Relaxed structures from a DFT study of SiBrCl adsorbed on Si-terminated tetragonal MoSi2(112)

They can include metastable forms and reference structures, such as a clean host or a free molecule. Learned potentials proposed many of the starting structures, and made any amorphous part.

A slab (BrClMo24Si61), relaxed in rev-vdW-DF2 with the first 48 atoms held:
87
Lattice="12.8556 0 0 -3.222 9.6417 0 0 0 25" pbc="T T F"
Si 3.178 3.18 6
Si 9.606 3.18 6
Si -0.039 6.394 6
Si 6.389 6.394 6
Si 3.172 9.608 6
Si 9.6 9.608 6
Si 5.609 2.397 6.673
Si 12.036 2.397 6.673
Si 2.392 5.611 6.673
Si 8.82 5.611 6.673
Si -0.825 8.825 6.673
Si 5.603 8.825 6.673
Mo 1.581 1.583 7.321
Mo 8.009 1.583 7.321
Mo 4.793 4.797 7.321
Mo 11.22 4.797 7.321
Mo 1.576 8.011 7.321
Mo 8.004 8.011 7.321
Si 3.982 0.769 7.968
Si 10.41 0.769 7.968
Si 0.765 3.983 7.968
Si 7.193 3.983 7.968
Si 3.977 7.197 7.968
Si 10.404 7.197 7.968
Si 3.196 3.199 8.641
Si 9.624 3.199 8.641
Si -0.02 6.413 8.641
Si 6.407 6.413 8.641
Si 3.191 9.627 8.641
Si 9.619 9.627 8.641
Mo 5.597 2.385 9.289
Mo 12.024 2.385 9.289
Mo 2.38 5.599 9.289
Mo 8.808 5.599 9.289
Mo -0.836 8.813 9.289
Mo 5.591 8.813 9.289
Si 1.57 1.571 9.937
Si 7.997 1.571 9.937
Si 4.781 4.785 9.937
Si 11.209 4.785 9.937
Si 1.564 7.999 9.937
Si 7.992 7.999 9.937
Si 4 0.787 10.609
Si 10.428 0.787 10.609
Si 0.784 4.001 10.609
Si 7.212 4.001 10.609
Si 3.995 7.215 10.609
Si 10.423 7.215 10.609
Mo 3.188 3.191 11.275
Mo 9.613 3.189 11.261
Mo -0.033 6.41 11.265
Mo 6.394 6.403 11.259
Mo 3.177 9.618 11.26
Mo 9.617 9.618 11.268
Si 12.049 2.393 11.85
Si 8.821 5.608 11.846
Si 5.629 2.376 11.852
Si 2.389 5.611 11.855
Si -0.82 8.834 11.906
Si 5.608 8.829 11.854
Si 1.579 1.576 12.74
Si 7.996 1.601 12.739
Si 4.78 4.839 12.673
Si 11.198 4.801 12.723
Si 1.549 8.027 12.742
Si 7.979 8.018 12.736
Mo 4.052 0.828 13.226
Mo 10.45 0.813 13.174
Mo 0.802 4.028 13.175
Mo 7.247 4.043 13.171
Mo 4.015 7.234 13.166
Mo 10.428 7.217 13.152
Si 6.383 0.001 13.844
Si 12.771 0.024 13.851
Si 3.093 3.219 13.88
Si 9.566 3.224 13.859
Si -0.082 6.442 13.856
Si 6.354 6.443 13.86
Si 11.91 2.66 14.33
Si 5.42 2.815 14.282
Si 8.725 5.845 14.328
Si 2.264 5.883 14.338
Si 5.508 9.045 14.341
Si -1.1 8.931 14.484
Si 3.694 0.408 15.698
Cl 1.709 8.864 16.895
Br 2.891 1.996 17.109

A slab (BrClMo24Si61), relaxed in rev-vdW-DF2 with the first 48 atoms held:
87
Lattice="12.8556 0 0 -3.222 9.6417 0 0 0 25" pbc="T T F"
Si 3.178 3.18 6
Si 9.606 3.18 6
Si -0.039 6.394 6
Si 6.389 6.394 6
Si 3.172 9.608 6
Si 9.6 9.608 6
Si 5.609 2.397 6.673
Si 12.036 2.397 6.673
Si 2.392 5.611 6.673
Si 8.82 5.611 6.673
Si -0.825 8.825 6.673
Si 5.603 8.825 6.673
Mo 1.581 1.583 7.321
Mo 8.009 1.583 7.321
Mo 4.793 4.797 7.321
Mo 11.22 4.797 7.321
Mo 1.576 8.011 7.321
Mo 8.004 8.011 7.321
Si 3.982 0.769 7.968
Si 10.41 0.769 7.968
Si 0.765 3.983 7.968
Si 7.193 3.983 7.968
Si 3.977 7.197 7.968
Si 10.404 7.197 7.968
Si 3.196 3.199 8.641
Si 9.624 3.199 8.641
Si -0.02 6.413 8.641
Si 6.407 6.413 8.641
Si 3.191 9.627 8.641
Si 9.619 9.627 8.641
Mo 5.597 2.385 9.289
Mo 12.024 2.385 9.289
Mo 2.38 5.599 9.289
Mo 8.808 5.599 9.289
Mo -0.836 8.813 9.289
Mo 5.591 8.813 9.289
Si 1.57 1.571 9.937
Si 7.997 1.571 9.937
Si 4.781 4.785 9.937
Si 11.209 4.785 9.937
Si 1.564 7.999 9.937
Si 7.992 7.999 9.937
Si 4 0.787 10.609
Si 10.428 0.787 10.609
Si 0.784 4.001 10.609
Si 7.212 4.001 10.609
Si 3.995 7.215 10.609
Si 10.423 7.215 10.609
Mo 3.204 3.204 11.314
Mo 9.62 3.183 11.258
Mo -0.035 6.406 11.26
Mo 6.398 6.407 11.264
Mo 3.194 9.616 11.276
Mo 9.603 9.62 11.265
Si 8.825 5.613 11.844
Si 5.595 2.407 11.911
Si 12.036 2.394 11.852
Si 2.404 5.606 11.851
Si -0.829 8.825 11.854
Si 5.599 8.822 11.851
Si 1.554 1.57 12.726
Si 8.039 1.579 12.67
Si 4.817 4.809 12.701
Si 11.209 4.792 12.722
Si 1.542 8.013 12.705
Si 8.003 8.001 12.709
Mo 4.006 0.789 13.148
Mo 7.254 4.014 13.142
Mo 10.441 0.807 13.177
Mo 0.796 4.028 13.163
Mo 4.012 7.235 13.169
Mo 10.435 7.239 13.179
Si 3.087 3.155 13.894
Si 9.613 3.19 13.856
Si 6.397 6.349 13.872
Si -0.093 6.436 13.858
Si 3.164 9.543 13.861
Si 9.582 9.636 13.869
Si -0.825 2.52 14.342
Si 8.859 5.645 14.321
Si 2.238 5.873 14.31
Si 5.795 8.73 14.331
Si -0.87 9.005 14.34
Si 5.997 2.19 14.417
Si 4.433 3.13 15.854
Br 4.959 5.01 17.009
Cl 3.362 1.983 17.224

A slab (BrClMo24Si61), relaxed in rev-vdW-DF2 with the first 48 atoms held:
87
Lattice="12.8556 0 0 -3.222 9.6417 0 0 0 25" pbc="T T F"
Si 3.178 3.18 6
Si 9.606 3.18 6
Si -0.039 6.394 6
Si 6.389 6.394 6
Si 3.172 9.608 6
Si 9.6 9.608 6
Si 5.609 2.397 6.673
Si 12.036 2.397 6.673
Si 2.392 5.611 6.673
Si 8.82 5.611 6.673
Si -0.825 8.825 6.673
Si 5.603 8.825 6.673
Mo 1.581 1.583 7.321
Mo 8.009 1.583 7.321
Mo 4.793 4.797 7.321
Mo 11.22 4.797 7.321
Mo 1.576 8.011 7.321
Mo 8.004 8.011 7.321
Si 3.982 0.769 7.968
Si 10.41 0.769 7.968
Si 0.765 3.983 7.968
Si 7.193 3.983 7.968
Si 3.977 7.197 7.968
Si 10.404 7.197 7.968
Si 3.196 3.199 8.641
Si 9.624 3.199 8.641
Si -0.02 6.413 8.641
Si 6.407 6.413 8.641
Si 3.191 9.627 8.641
Si 9.619 9.627 8.641
Mo 5.597 2.385 9.289
Mo 12.024 2.385 9.289
Mo 2.38 5.599 9.289
Mo 8.808 5.599 9.289
Mo -0.836 8.813 9.289
Mo 5.591 8.813 9.289
Si 1.57 1.571 9.937
Si 7.997 1.571 9.937
Si 4.781 4.785 9.937
Si 11.209 4.785 9.937
Si 1.564 7.999 9.937
Si 7.992 7.999 9.937
Si 4 0.787 10.609
Si 10.428 0.787 10.609
Si 0.784 4.001 10.609
Si 7.212 4.001 10.609
Si 3.995 7.215 10.609
Si 10.423 7.215 10.609
Mo 3.187 3.197 11.265
Mo 9.615 3.187 11.264
Mo -0.025 6.4 11.265
Mo 6.401 6.405 11.276
Mo 3.185 9.612 11.259
Mo 9.609 9.613 11.261
Si 12.033 2.399 11.847
Si 5.607 2.405 11.856
Si 2.402 5.616 11.906
Si 8.816 5.612 11.853
Si -0.819 8.828 11.85
Si 5.583 8.842 11.851
Si 1.59 1.561 12.731
Si 8.026 1.564 12.728
Si 4.783 4.789 12.742
Si 11.229 4.777 12.723
Si 1.59 7.986 12.744
Si 8.05 8.001 12.673
Mo 4.024 0.806 13.167
Mo 10.469 0.823 13.173
Mo 0.784 4.007 13.151
Mo 7.235 4.015 13.172
Mo -2.406 7.237 13.176
Mo 4.039 7.261 13.226
Si 3.235 3.128 13.85
Si 3.214 9.579 13.844
Si 9.643 3.132 13.865
Si 6.431 6.304 13.876
Si 0.008 6.364 13.857
Si 9.651 9.575 13.863
Si -0.574 2.294 14.328
Si 5.875 2.26 14.347
Si 9.102 5.47 14.326
Si 6.023 8.632 14.28
Si -0.597 8.733 14.334
Si 2.485 5.34 14.483
Si 3.64 6.879 15.703
Cl 5.096 6.082 16.986
Br 2.404 8.239 17.02

A slab (BrClMo24Si61), relaxed in rev-vdW-DF2 with the first 48 atoms held:
87
Lattice="12.8556 0 0 -3.222 9.6417 0 0 0 25" pbc="T T F"
Si 3.178 3.18 6
Si 9.606 3.18 6
Si -0.039 6.394 6
Si 6.389 6.394 6
Si 3.172 9.608 6
Si 9.6 9.608 6
Si 5.609 2.397 6.673
Si 12.036 2.397 6.673
Si 2.392 5.611 6.673
Si 8.82 5.611 6.673
Si -0.825 8.825 6.673
Si 5.603 8.825 6.673
Mo 1.581 1.583 7.321
Mo 8.009 1.583 7.321
Mo 4.793 4.797 7.321
Mo 11.22 4.797 7.321
Mo 1.576 8.011 7.321
Mo 8.004 8.011 7.321
Si 3.982 0.769 7.968
Si 10.41 0.769 7.968
Si 0.765 3.983 7.968
Si 7.193 3.983 7.968
Si 3.977 7.197 7.968
Si 10.404 7.197 7.968
Si 3.196 3.199 8.641
Si 9.624 3.199 8.641
Si -0.02 6.413 8.641
Si 6.407 6.413 8.641
Si 3.191 9.627 8.641
Si 9.619 9.627 8.641
Mo 5.597 2.385 9.289
Mo 12.024 2.385 9.289
Mo 2.38 5.599 9.289
Mo 8.808 5.599 9.289
Mo -0.836 8.813 9.289
Mo 5.591 8.813 9.289
Si 1.57 1.571 9.937
Si 7.997 1.571 9.937
Si 4.781 4.785 9.937
Si 11.209 4.785 9.937
Si 1.564 7.999 9.937
Si 7.992 7.999 9.937
Si 4 0.787 10.609
Si 10.428 0.787 10.609
Si 0.784 4.001 10.609
Si 7.212 4.001 10.609
Si 3.995 7.215 10.609
Si 10.423 7.215 10.609
Mo 3.194 3.176 11.261
Mo 9.62 3.187 11.259
Mo -0.027 6.409 11.269
Mo 6.399 6.402 11.266
Mo 3.178 9.621 11.271
Mo 9.604 9.616 11.261
Si 8.823 5.619 11.843
Si -0.845 8.847 11.819
Si 5.602 8.823 11.85
Si 5.604 2.392 11.939
Si 12.034 2.404 11.851
Si 2.397 5.61 11.855
Si 8.045 1.596 12.647
Si 1.575 1.568 12.741
Si 4.817 4.773 12.723
Si 11.223 4.779 12.737
Si 1.605 7.991 12.714
Si 8.008 7.99 12.736
Mo 4.004 0.806 13.23
Mo 10.441 0.808 13.171
Mo 0.807 4.019 13.164
Mo 7.252 4.016 13.164
Mo -2.419 7.236 13.175
Mo 4.025 7.235 13.173
Si 3.202 3.157 13.835
Si 3.213 9.57 13.848
Si 9.646 3.143 13.866
Si 0.025 6.321 13.87
Si 6.424 6.333 13.875
Si 9.632 9.585 13.862
Si -0.565 8.623 14.239
Si -0.614 2.311 14.335
Si 2.656 5.487 14.343
Si 9.015 5.512 14.301
Si 5.859 8.691 14.321
Si 6.107 2.248 14.583
Si 4.394 1.151 15.719
Cl 3.021 2.12 16.978
Br 1.939 9.074 17.018

A slab (BrClMo24Si61), relaxed in rev-vdW-DF2 with the first 48 atoms held:
87
Lattice="12.8556 0 0 -3.222 9.6417 0 0 0 25" pbc="T T F"
Si 3.178 3.18 6
Si 9.606 3.18 6
Si -0.039 6.394 6
Si 6.389 6.394 6
Si 3.172 9.608 6
Si 9.6 9.608 6
Si 5.609 2.397 6.673
Si 12.036 2.397 6.673
Si 2.392 5.611 6.673
Si 8.82 5.611 6.673
Si -0.825 8.825 6.673
Si 5.603 8.825 6.673
Mo 1.581 1.583 7.321
Mo 8.009 1.583 7.321
Mo 4.793 4.797 7.321
Mo 11.22 4.797 7.321
Mo 1.576 8.011 7.321
Mo 8.004 8.011 7.321
Si 3.982 0.769 7.968
Si 10.41 0.769 7.968
Si 0.765 3.983 7.968
Si 7.193 3.983 7.968
Si 3.977 7.197 7.968
Si 10.404 7.197 7.968
Si 3.196 3.199 8.641
Si 9.624 3.199 8.641
Si -0.02 6.413 8.641
Si 6.407 6.413 8.641
Si 3.191 9.627 8.641
Si 9.619 9.627 8.641
Mo 5.597 2.385 9.289
Mo 12.024 2.385 9.289
Mo 2.38 5.599 9.289
Mo 8.808 5.599 9.289
Mo -0.836 8.813 9.289
Mo 5.591 8.813 9.289
Si 1.57 1.571 9.937
Si 7.997 1.571 9.937
Si 4.781 4.785 9.937
Si 11.209 4.785 9.937
Si 1.564 7.999 9.937
Si 7.992 7.999 9.937
Si 4 0.787 10.609
Si 10.428 0.787 10.609
Si 0.784 4.001 10.609
Si 7.212 4.001 10.609
Si 3.995 7.215 10.609
Si 10.423 7.215 10.609
Mo 3.187 3.193 11.263
Mo 9.609 3.192 11.26
Mo -0.017 6.402 11.277
Mo 6.391 6.406 11.266
Mo 3.187 9.611 11.258
Mo 9.627 9.632 11.313
Si 5.613 2.4 11.844
Si 12.049 2.391 11.852
Si 2.388 5.608 11.851
Si 8.816 5.611 11.853
Si -0.838 8.835 11.911
Si 5.602 8.823 11.852
Si 1.606 1.596 12.699
Si 7.999 1.577 12.722
Si 4.792 4.787 12.711
Si 11.187 4.798 12.704
Si 1.606 8.007 12.672
Si 7.977 7.998 12.723
Mo 4.042 0.8 13.143
Mo 10.429 7.217 13.146
Mo 10.441 0.813 13.163
Mo 0.802 4.021 13.171
Mo 7.224 4.025 13.179
Mo 4.008 7.235 13.177
Si 3.191 3.139 13.866
Si 9.552 3.221 13.858
Si -0.047 6.329 13.862
Si 6.372 6.421 13.869
Si 3.183 9.617 13.855
Si 9.511 9.577 13.896
Si 5.656 2.424 14.321
Si 11.882 2.659 14.312
Si 2.582 5.518 14.331
Si 8.776 5.794 14.339
Si 5.609 8.939 14.344
Si -0.441 8.617 14.416
Si -1.99 9.582 15.853
Cl 1.731 1.697 16.877
Br 9.696 8.379 17.358
